Relaxed structures: P6/mmm ThNi2(0001) on R-3m Sr3P2O8(0001)

7 cells of ThNi2(0001) on 4 of Sr3P2O8(0001), with [1-540] along [1-210]; the film is strained by −0.3% and −0.3% in the plane and +0.4% along its normal. The learned potential PET-MAD placed the film on the substrate, for up to three pairs of terminations. DFT then relaxed up to 6 Å on each side of the interface, with the rest of the substrate held and the rest of the film rigid, and the same atoms of each slab alone.

The interface (56 Ni, 96 O, 24 P, 36 Sr and 28 Th atoms), relaxed in r2SCAN+rVV10:
240
Lattice="10.7265 0 0 -5.3633 9.2895 0 0 0 48" pbc="T T F"
Sr -2.68 4.644 7.42
Sr 2.683 4.644 7.42
Sr -5.362 9.288 7.42
Sr 0.001 9.288 7.42
O 2.671 0.104 7.783
O 8.034 0.104 7.783
O 1.434 2.281 7.792
O 3.938 2.265 7.794
O 6.798 2.281 7.792
O 9.301 2.265 7.794
O -0.011 4.748 7.783
O 5.352 4.748 7.783
O -1.247 6.926 7.792
O 1.256 6.91 7.794
O 4.116 6.926 7.792
O 6.619 6.91 7.794
P 2.681 1.547 8.326
P 8.044 1.547 8.326
P -0.001 6.192 8.326
P 5.363 6.192 8.326
Sr 0.002 3.102 9.733
Sr 5.365 3.102 9.733
O 2.68 4.639 9.727
O 8.043 4.639 9.727
Sr -2.68 7.747 9.733
Sr 2.684 7.747 9.733
O -0.002 9.284 9.727
O 5.362 9.284 9.727
O 2.679 1.536 9.868
O 8.042 1.536 9.868
O -0.003 6.18 9.868
O 5.36 6.18 9.868
P -2.682 4.644 11.261
P 2.681 4.644 11.261
P -5.364 9.289 11.261
P -0.001 9.289 11.261
O 0.002 1.458 11.767
O 5.365 1.458 11.767
O -1.422 3.913 11.771
O 1.417 3.918 11.771
O 3.942 3.913 11.771
O 6.78 3.918 11.771
O -2.68 6.102 11.767
O 2.683 6.102 11.767
O -4.103 8.558 11.771
O -1.265 8.563 11.771
O 1.26 8.558 11.771
O 4.099 8.563 11.771
Sr 2.682 1.548 12.294
Sr 8.045 1.548 12.294
Sr 0 6.193 12.294
Sr 5.363 6.193 12.294
Sr 0 3.096 13.847
Sr 5.363 3.096 13.847
Sr -2.682 7.741 13.847
Sr 2.682 7.741 13.847
O 1.258 0.726 14.386
O 4.105 0.726 14.386
O 6.621 0.726 14.386
O 9.469 0.726 14.386
O 2.682 3.192 14.386
O 8.045 3.192 14.386
O -1.424 5.371 14.386
O 1.424 5.371 14.386
O 3.939 5.371 14.386
O 6.787 5.371 14.386
O 0 7.837 14.386
O 5.363 7.837 14.386
P 0 0 14.912
P 5.363 0 14.912
P -2.682 4.645 14.912
P 2.682 4.645 14.912
O 0 3.096 16.28
O 5.363 3.096 16.28
O -2.682 7.741 16.28
O 2.682 7.741 16.28
O 0 0 16.441
O 5.363 0 16.441
Sr 2.682 1.548 16.361
Sr 8.045 1.548 16.361
O -2.682 4.645 16.441
O 2.682 4.645 16.441
Sr 0 6.193 16.361
Sr 5.363 6.193 16.361
P 0 3.096 17.809
P 5.363 3.096 17.809
P -2.682 7.741 17.809
P 2.682 7.741 17.809
O -1.258 2.37 18.335
O 1.258 2.37 18.335
O 4.105 2.37 18.335
O 6.621 2.37 18.335
O 0 4.549 18.335
O 5.363 4.549 18.335
O -3.939 7.015 18.335
O -1.424 7.015 18.335
O 1.424 7.015 18.335
O 3.939 7.015 18.335
O -2.682 9.194 18.335
O 2.682 9.194 18.335
Sr 0 0 18.875
Sr 5.363 0 18.875
Sr -2.682 4.645 18.875
Sr 2.682 4.645 18.875
Sr 2.682 1.548 20.427
Sr 8.045 1.548 20.427
Sr 0 6.193 20.427
Sr 5.363 6.193 20.427
O 0.023 1.686 20.938
O 4.11 3.807 20.911
O -1.234 3.879 20.935
O 2.669 6.283 20.941
O -3.965 8.491 20.904
O 1.397 8.46 20.91
O 5.373 1.62 20.973
O 6.639 3.815 20.993
O 1.282 3.874 21.008
O -2.709 6.297 20.966
O -1.438 8.469 20.985
O 3.929 8.476 21.023
P 0.009 3.134 21.476
P 5.361 3.085 21.468
P 2.649 7.737 21.465
P -2.724 7.759 21.466
O 8.117 1.564 22.802
O 5.159 6.11 22.844
O 2.562 1.503 22.92
Sr 0.102 0.141 22.975
O -0.05 3.121 23.007
O 5.282 3.097 22.994
Sr -2.562 4.678 22.987
Sr 2.823 4.66 23.007
O 2.516 7.706 22.991
O -2.811 7.788 22.992
Sr 0.018 9.2 22.996
O -0.326 6.309 23.123
P 8.08 1.597 24.336
P 5.38 6.244 24.354
P 2.722 1.556 24.454
P -0.007 6.181 24.627
O 6.823 0.853 24.839
O 6.67 5.543 24.802
O 5.404 7.713 24.797
O 3.983 0.789 24.907
O 9.327 0.887 24.911
O 2.793 3.013 24.937
O 8.05 3.039 24.858
O 1.29 5.422 24.872
O 1.494 0.871 25.12
O 4.177 5.56 25.079
Sr 5.453 3.054 25.329
O -1.19 5.433 25.342
O 0.063 7.596 25.275
Sr 2.73 7.919 25.312
Sr 0.049 3.066 25.392
Sr -2.744 7.768 25.354
Ni 4.288 5.607 27.137
Ni -1.598 5.403 27.42
Ni -0.059 7.362 27.494
Ni 4.299 0.275 27.644
Ni 1.797 0.685 27.613
Ni 6.734 5.506 27.744
Ni 8.821 1.186 27.806
Ni 2.624 3.828 27.756
Ni 5.908 7.745 27.771
Ni 2.082 6.221 27.87
Ni 6.379 1.551 27.957
Ni 3.592 8.052 28.075
Ni 0.39 2.646 28.25
Ni 5.171 3.66 28.215
Th 7.803 3.426 29.346
Th -2.412 7.431 29.273
Th 3.483 2.013 29.495
Th 0.54 4.933 29.464
Th 1.308 8.735 29.458
Th -0.125 0.515 29.636
Th 4.505 5.983 29.661
Ni 6.022 1.653 31.417
Ni -0.9 2.968 31.419
Ni 5.266 3.815 31.374
Ni -1.628 5.185 31.435
Ni 2.168 0.304 31.533
Ni 8.292 1.207 31.495
Ni 1.374 2.544 31.502
Ni 2.933 4.282 31.549
Ni 6.832 5.57 31.475
Ni 2.095 6.496 31.517
Ni -0.182 7.002 31.454
Ni 3.663 8.244 31.533
Ni -0.897 9.217 31.468
Ni 6.022 7.779 31.563
Th -0.127 0.755 33.297
Th 3.704 2.082 33.297
Th 7.535 3.409 33.297
Th 0.639 4.736 33.297
Th 4.47 6.063 33.297
Th -2.426 7.39 33.297
Th 1.405 8.717 33.297
Ni 2.171 0.312 35.184
Ni 8.301 1.197 35.184
Ni 6.002 1.639 35.184
Ni 1.405 2.524 35.184
Ni -0.893 2.966 35.184
Ni 5.236 3.851 35.184
Ni 2.938 4.293 35.184
Ni -1.659 5.178 35.184
Ni 6.768 5.621 35.184
Ni 2.171 6.505 35.184
Ni -0.127 6.948 35.184
Ni 6.002 7.832 35.184
Ni 3.704 8.275 35.184
Ni -0.893 9.159 35.184
Th -0.132 0.753 36.994
Th 3.699 2.08 36.994
Th 7.529 3.408 36.994
Th 0.634 4.735 36.994
Th 4.465 6.062 36.994
Th -2.431 7.389 36.994
Th 1.4 8.716 36.994
Ni 2.182 0.312 39.013
Ni 8.312 1.198 39.026
Ni 6.013 1.639 39.013
Ni 1.416 2.525 39.026
Ni -0.883 2.966 39.013
Ni 5.247 3.852 39.026
Ni 2.948 4.293 39.013
Ni -1.649 5.179 39.026
Ni 6.779 5.62 39.013
Ni 2.182 6.506 39.026
Ni -0.117 6.947 39.013
Ni 6.013 7.833 39.026
Ni 3.714 8.274 39.013
Ni -0.882 9.16 39.026
Th -0.118 0.757 40.57
Th 3.713 2.084 40.57
Th 7.544 3.412 40.57
Th 0.648 4.739 40.57
Th 4.479 6.066 40.57
Th -2.417 7.393 40.57
Th 1.414 8.72 40.57

The strained slab of P6/mmm ThNi2(0001) alone (56 Ni and 28 Th atoms), relaxed in r2SCAN+rVV10:
84
Lattice="10.7265 0 0 -5.3633 9.2895 0 0 0 26.88" pbc="T T F"
Ni 4.482 6.113 6.724
Ni 5.231 3.858 7.349
Ni 2.823 4.267 7.31
Ni 6.912 5.611 7.315
Ni 2.157 6.584 7.347
Ni 3.694 8.488 7.327
Ni 2.075 0.634 7.36
Ni 6.306 1.657 7.361
Ni 8.884 1.852 7.352
Ni 0.639 2.779 7.352
Ni -1.43 4.467 7.351
Ni -0.271 6.795 7.359
Ni 6.055 7.892 7.35
Ni -0.883 9.21 7.377
Th 3.7 2.158 8.94
Th -2.419 7.426 8.937
Th 1.436 8.786 8.946
Th -0.112 0.816 9.048
Th 7.538 3.473 9.052
Th 0.648 4.795 9.05
Th 4.478 6.127 9.132
Ni 2.211 0.38 10.992
Ni 6.008 1.681 10.995
Ni 2.146 6.597 11.048
Ni -0.139 7.027 10.988
Ni 6.042 7.922 11.043
Ni -0.881 9.228 10.952
Ni 8.301 1.265 11.052
Ni 1.418 2.581 11.056
Ni -0.888 3.032 11.111
Ni 5.237 3.886 11.052
Ni 2.93 4.36 11.062
Ni -1.65 5.257 11.051
Ni 6.779 5.678 11.067
Ni 3.718 8.346 11.062
Th -0.122 0.823 12.844
Th 3.709 2.15 12.844
Th 7.54 3.477 12.844
Th 0.644 4.804 12.844
Th 4.475 6.131 12.844
Th -2.421 7.458 12.844
Th 1.41 8.786 12.844
Ni 2.176 0.381 14.731
Ni 8.306 1.266 14.731
Ni 6.007 1.708 14.731
Ni 1.41 2.593 14.731
Ni -0.888 3.035 14.731
Ni 5.241 3.92 14.731
Ni 2.943 4.362 14.731
Ni -1.654 5.247 14.731
Ni 6.774 5.689 14.731
Ni 2.176 6.574 14.731
Ni -0.122 7.016 14.731
Ni 6.007 7.901 14.731
Ni 3.709 8.343 14.731
Ni -0.888 9.228 14.731
Th -0.127 0.822 16.541
Th 3.704 2.149 16.541
Th 7.535 3.476 16.541
Th 0.639 4.803 16.541
Th 4.47 6.13 16.541
Th -2.426 7.457 16.541
Th 1.405 8.784 16.541
Ni 2.187 0.38 18.559
Ni 8.317 1.266 18.572
Ni 6.018 1.707 18.559
Ni 1.421 2.593 18.572
Ni -0.878 3.034 18.559
Ni 5.252 3.92 18.572
Ni 2.953 4.362 18.559
Ni -1.643 5.247 18.572
Ni 6.784 5.689 18.559
Ni 2.187 6.574 18.572
Ni -0.112 7.016 18.559
Ni 6.018 7.902 18.572
Ni 3.719 8.343 18.559
Ni -0.877 9.229 18.572
Th -0.113 0.826 20.117
Th 3.718 2.153 20.117
Th 7.549 3.48 20.117
Th 0.653 4.807 20.117
Th 4.484 6.134 20.117
Th -2.412 7.461 20.117
Th 1.419 8.788 20.117

The interface (56 Ni, 96 O, 24 P, 36 Sr and 28 Th atoms), relaxed in r2SCAN+rVV10:
240
Lattice="10.7265 0 0 -5.3633 9.2895 0 0 0 48" pbc="T T F"
Sr -2.68 4.644 7.119
Sr 2.683 4.644 7.119
Sr -5.362 9.288 7.119
Sr 0.001 9.288 7.119
O 2.671 0.104 7.481
O 8.034 0.104 7.481
O 1.434 2.281 7.49
O 3.938 2.265 7.493
O 6.798 2.281 7.49
O 9.301 2.265 7.493
O -0.011 4.748 7.481
O 5.352 4.748 7.481
O -1.247 6.926 7.49
O 1.256 6.91 7.493
O 4.116 6.926 7.49
O 6.619 6.91 7.493
P 2.681 1.547 8.025
P 8.044 1.547 8.025
P -0.001 6.192 8.025
P 5.363 6.192 8.025
Sr 0.002 3.102 9.431
Sr 5.365 3.102 9.431
O 2.68 4.639 9.426
O 8.043 4.639 9.426
Sr -2.68 7.747 9.431
Sr 2.684 7.747 9.431
O -0.002 9.284 9.426
O 5.362 9.284 9.426
O 2.679 1.536 9.567
O 8.042 1.536 9.567
O -0.003 6.18 9.567
O 5.36 6.18 9.567
P -2.682 4.644 10.959
P 2.681 4.644 10.959
P -5.364 9.289 10.959
P -0.001 9.289 10.959
O 0.002 1.458 11.466
O 5.365 1.458 11.466
O -1.422 3.913 11.47
O 1.417 3.918 11.47
O 3.942 3.913 11.47
O 6.78 3.918 11.47
O -2.68 6.102 11.466
O 2.683 6.102 11.466
O -4.103 8.558 11.47
O -1.265 8.563 11.47
O 1.26 8.558 11.47
O 4.099 8.563 11.47
Sr 2.682 1.548 11.993
Sr 8.045 1.548 11.993
Sr 0 6.193 11.993
Sr 5.363 6.193 11.993
Sr 0 3.096 13.546
Sr 5.363 3.096 13.546
Sr -2.682 7.741 13.546
Sr 2.682 7.741 13.546
O 1.258 0.726 14.085
O 4.105 0.726 14.085
O 6.621 0.726 14.085
O 9.469 0.726 14.085
O 2.682 3.192 14.085
O 8.045 3.192 14.085
O -1.424 5.371 14.085
O 1.424 5.371 14.085
O 3.939 5.371 14.085
O 6.787 5.371 14.085
O 0 7.837 14.085
O 5.363 7.837 14.085
P 0 0 14.611
P 5.363 0 14.611
P -2.682 4.645 14.611
P 2.682 4.645 14.611
O 0 3.096 15.979
O 5.363 3.096 15.979
O -2.682 7.741 15.979
O 2.682 7.741 15.979
O 0 0 16.14
O 5.363 0 16.14
Sr 2.682 1.548 16.059
Sr 8.045 1.548 16.059
O -2.682 4.645 16.14
O 2.682 4.645 16.14
Sr 0 6.193 16.059
Sr 5.363 6.193 16.059
P 0 3.096 17.508
P 5.363 3.096 17.508
P -2.682 7.741 17.508
P 2.682 7.741 17.508
O -1.258 2.37 18.034
O 1.258 2.37 18.034
O 4.105 2.37 18.034
O 6.621 2.37 18.034
O 0 4.549 18.034
O 5.363 4.549 18.034
O -3.939 7.015 18.034
O -1.424 7.015 18.034
O 1.424 7.015 18.034
O 3.939 7.015 18.034
O -2.682 9.194 18.034
O 2.682 9.194 18.034
Sr 0 0 18.573
Sr 5.363 0 18.573
Sr -2.682 4.645 18.573
Sr 2.682 4.645 18.573
Sr 2.682 1.548 20.126
Sr 8.045 1.548 20.126
Sr 0 6.193 20.126
Sr 5.363 6.193 20.126
O 0.038 1.632 20.636
O 5.358 1.634 20.625
O -1.231 3.816 20.643
O 4.096 3.825 20.639
O 6.624 3.822 20.633
O -2.707 6.246 20.648
O 2.671 6.32 20.631
O -3.969 8.436 20.649
O -1.44 8.439 20.639
O 3.93 8.512 20.648
O 1.302 3.82 20.652
O 1.404 8.513 20.662
P 0.035 3.091 21.149
P 5.36 3.091 21.14
P -2.7 7.707 21.15
P 2.669 7.774 21.151
O 0.026 6.17 22.521
O 2.851 1.343 22.641
O 5.114 6.11 22.633
Sr 0 0.018 22.691
Sr 5.249 0.028 22.691
O 8.117 1.81 22.663
O 0.046 3.067 22.678
O 5.366 3.076 22.667
Sr 8.073 4.539 22.688
Sr 2.734 4.75 22.685
O -2.706 7.697 22.679
O 2.68 7.771 22.681
P 0 6.186 24.06
P 2.682 1.53 24.162
P 8.053 1.561 24.183
P 5.343 6.195 24.155
O 2.67 3.021 24.535
O 6.774 0.798 24.562
O 1.381 0.865 24.65
O -1.244 5.436 24.578
O 1.264 5.492 24.611
O 6.633 5.46 24.555
O -0.037 7.638 24.577
O 5.419 7.661 24.62
O 9.288 0.77 24.656
O 3.86 0.853 24.926
O 4.157 5.532 24.92
O 8.052 2.916 24.959
Sr 0.06 3.117 24.996
Sr 5.34 3.105 25.012
Sr -2.694 7.677 24.995
Sr 2.635 7.775 24.999
Th 3.625 1.162 27.907
Th 7.923 2.672 27.872
Th 4.546 5.617 27.908
Ni 5.349 3.116 27.966
Th -0.006 0.056 28.09
Th 0.923 4.15 28.406
Th -2.269 6.54 28.45
Th 1.355 8.109 28.421
Ni 8.255 0.569 29.681
Ni 5.895 1.58 29.704
Ni 1.689 1.957 29.712
Ni -0.702 2.249 29.672
Ni 3.754 3.467 29.702
Ni 6.432 4.353 29.709
Ni 6.163 6.895 29.747
Ni 3.81 7.63 29.688
Ni -3.14 8.852 29.731
Ni -1.741 4.46 29.852
Ni 2.405 5.641 29.852
Ni -0.687 8.634 29.884
Ni -0.004 6.235 30.027
Th -0.013 0.049 31.64
Th 7.669 2.667 31.643
Th 3.793 1.383 31.657
Th 4.596 5.381 31.66
Th 0.779 3.989 31.762
Th -2.349 6.683 31.785
Th 1.55 8.035 31.767
Ni 8.425 0.493 33.578
Ni 6.126 0.935 33.578
Ni 1.529 1.82 33.578
Ni -0.77 2.263 33.578
Ni 5.36 3.147 33.578
Ni 3.061 3.59 33.578
Ni -1.536 4.474 33.578
Ni 6.892 4.917 33.578
Ni 2.295 5.801 33.578
Ni -0.004 6.244 33.578
Ni 6.126 7.128 33.578
Ni 3.827 7.571 33.578
Ni -0.77 8.456 33.578
Ni -3.068 8.898 33.578
Th -0.003 0.051 35.465
Th 3.827 1.378 35.465
Th 7.658 2.705 35.465
Th 0.763 4.032 35.465
Th 4.594 5.359 35.465
Th -2.302 6.686 35.465
Th 1.529 8.013 35.465
Ni 8.427 0.49 37.283
Ni 6.128 0.932 37.28
Ni 1.531 1.817 37.283
Ni -0.768 2.259 37.28
Ni 5.362 3.144 37.283
Ni 3.063 3.586 37.28
Ni -1.534 4.471 37.283
Ni 6.894 4.913 37.28
Ni 2.297 5.798 37.283
Ni -0.002 6.24 37.28
Ni 6.128 7.126 37.283
Ni 3.829 7.567 37.28
Ni -0.768 8.453 37.283
Ni -3.066 8.894 37.28
Th 0.004 0.051 39.256
Th 3.835 1.378 39.256
Th 7.666 2.705 39.256
Th 0.77 4.032 39.256
Th 4.601 5.359 39.256
Th -2.295 6.687 39.256
Th 1.536 8.014 39.256
Ni 8.432 0.486 40.956
Ni 6.133 0.929 40.959
Ni 1.536 1.813 40.956
Ni -0.762 2.256 40.959
Ni 5.367 3.14 40.956
Ni 3.068 3.583 40.959
Ni -1.528 4.468 40.956
Ni 6.899 4.91 40.959
Ni 2.302 5.795 40.956
Ni 0.004 6.238 40.959
Ni 6.133 7.122 40.956
Ni 3.835 7.565 40.959
Ni -0.762 8.449 40.956
Ni -3.061 8.892 40.959

The strained slab of P6/mmm ThNi2(0001) alone (56 Ni and 28 Th atoms), relaxed in r2SCAN+rVV10:
84
Lattice="10.7265 0 0 -5.3633 9.2895 0 0 0 25.92" pbc="T T F"
Th -0.017 0.045 6.546
Th 3.814 1.372 6.546
Th 7.645 2.699 6.546
Th 0.75 4.026 6.546
Th 4.58 5.353 6.546
Th -2.315 6.68 6.546
Th 1.516 8.007 6.546
Ni 8.411 0.489 8.076
Ni 6.111 0.927 8.075
Ni 1.516 1.815 8.076
Ni -0.785 2.254 8.075
Ni 5.347 3.143 8.076
Ni 3.046 3.582 8.075
Ni -1.549 4.47 8.076
Ni 6.877 4.909 8.075
Ni 2.282 5.797 8.076
Ni -0.018 6.236 8.075
Ni 6.113 7.124 8.076
Ni 3.812 7.563 8.075
Ni -0.783 8.451 8.076
Ni -3.083 8.89 8.075
Th -0.02 0.044 10.093
Th 3.811 1.371 10.093
Th 7.641 2.698 10.093
Th 0.746 4.025 10.093
Th 4.577 5.352 10.093
Th -2.319 6.679 10.093
Th 1.512 8.006 10.093
Ni 8.409 0.487 11.964
Ni 6.11 0.93 11.964
Ni 1.513 1.814 11.964
Ni -0.786 2.257 11.964
Ni 5.344 3.141 11.964
Ni 3.045 3.584 11.964
Ni -1.552 4.468 11.964
Ni 6.876 4.911 11.964
Ni 2.279 5.795 11.964
Ni -0.019 6.238 11.964
Ni 6.11 7.122 11.964
Ni 3.811 7.565 11.964
Ni -0.786 8.45 11.964
Ni -3.084 8.892 11.964
Th -0.019 0.045 13.851
Th 3.811 1.372 13.851
Th 7.642 2.699 13.851
Th 0.747 4.026 13.851
Th 4.578 5.353 13.851
Th -2.318 6.68 13.851
Th 1.513 8.007 13.851
Ni 8.411 0.484 15.669
Ni 6.112 0.926 15.666
Ni 1.515 1.811 15.669
Ni -0.784 2.253 15.666
Ni 5.346 3.139 15.669
Ni 3.047 3.58 15.666
Ni -1.55 4.465 15.669
Ni 6.878 4.907 15.666
Ni 2.281 5.793 15.669
Ni -0.018 6.234 15.666
Ni 6.112 7.12 15.669
Ni 3.813 7.561 15.666
Ni -0.783 8.447 15.669
Ni -3.082 8.888 15.666
Th -0.012 0.045 17.642
Th 3.819 1.372 17.642
Th 7.65 2.7 17.642
Th 0.754 4.027 17.642
Th 4.585 5.354 17.642
Th -2.311 6.681 17.642
Th 1.52 8.008 17.642
Ni 8.416 0.48 19.342
Ni 6.117 0.923 19.344
Ni 1.52 1.808 19.342
Ni -0.778 2.251 19.344
Ni 5.351 3.135 19.342
Ni 3.053 3.578 19.344
Ni -1.544 4.462 19.342
Ni 6.883 4.905 19.344
Ni 2.287 5.789 19.342
Ni -0.012 6.232 19.344
Ni 6.117 7.116 19.342
Ni 3.819 7.559 19.344
Ni -0.778 8.443 19.342
Ni -3.077 8.886 19.344
